Computed properties of Hf5ZrZn2P2 (Cm)

This crystal was modelled from Zr3SiN (Cmcm; itself a constructed crystal) by replacing N by P, then replacing Si by Zn, then replacing 83.3% of the Zr by Hf in an ordered pattern.

Quantum ESPRESSO relaxed the cell in PBEsol, with GBRV 1.5 ultrasoft PBEsol pseudopotentials, cutoffs of 45 Ry for the orbitals and 360 Ry for the density, and Gaussian smearing of 0.1 eV. A copy was also relaxed with the machine-learned potential PET-OMAD-S.

Computing times, on virtual CPUs of a shared AMD EPYC server
Method | k-points | One run
PBEsol (Quantum ESPRESSO) | 8×8×3 | 4.3 min on 8 CPUs
PET-OMAD-S | n/a | under 1 s on 1 CPU
One run is the wall time to compute the 10-atom cell from scratch, at fixed geometry with those k-points, plus any analysis of its bands, orbitals and charges, which differs between methods.

The formation energy's elemental references include orthorhombic P. The density of states is a broadened average over interpolated bands, and can be 20% or more from the value at the Fermi level itself.

Formation energy (eV/atom): PBEsol gives −0.619, PET-OMAD-S gives −0.627
Volume per atom (Å³): PBEsol gives 18.65, PET-OMAD-S gives 18.80
Bulk modulus (GPa): PET-OMAD-S gives 119
Density of states within 0.4 eV of E_F (states/eV per atom): PBEsol gives 0.68

It has no band gap in PBEsol. GAM in the program VASP disagrees on the formation energy, giving −0.346 eV/atom. rVV10+SOC in our DFT code has no result, as it relaxes the crystal to another structure. r2SCAN in our DFT code has no result, as it relaxes the crystal to another structure.

At 0 K, PET-OMAD-S finds a vibration that is very soft or unstable.

The crystal is monoclinic (Cm). Its primitive cell in JSON:
{"lattice_angstrom": [[1.9431, -5.1149, -0.0123], [1.9431, 5.1149, 0.0123], [0.0, 0.0225, 9.3807]], "species": ["P", "P", "Zn", "Zn", "Hf", "Hf", "Hf", "Hf", "Hf", "Zr"], "fractional": [[0.9986, 0.0014, 0.0009], [0.0034, 0.9966, 0.5002], [0.2354, 0.7646, 0.2484], [0.7643, 0.2357, 0.7508], [0.9254, 0.0746, 0.2506], [0.0735, 0.9265, 0.752], [0.6457, 0.3543, 0.065], [0.3524, 0.6476, 0.936], [0.6474, 0.3526, 0.4327], [0.354, 0.646, 0.5633]]}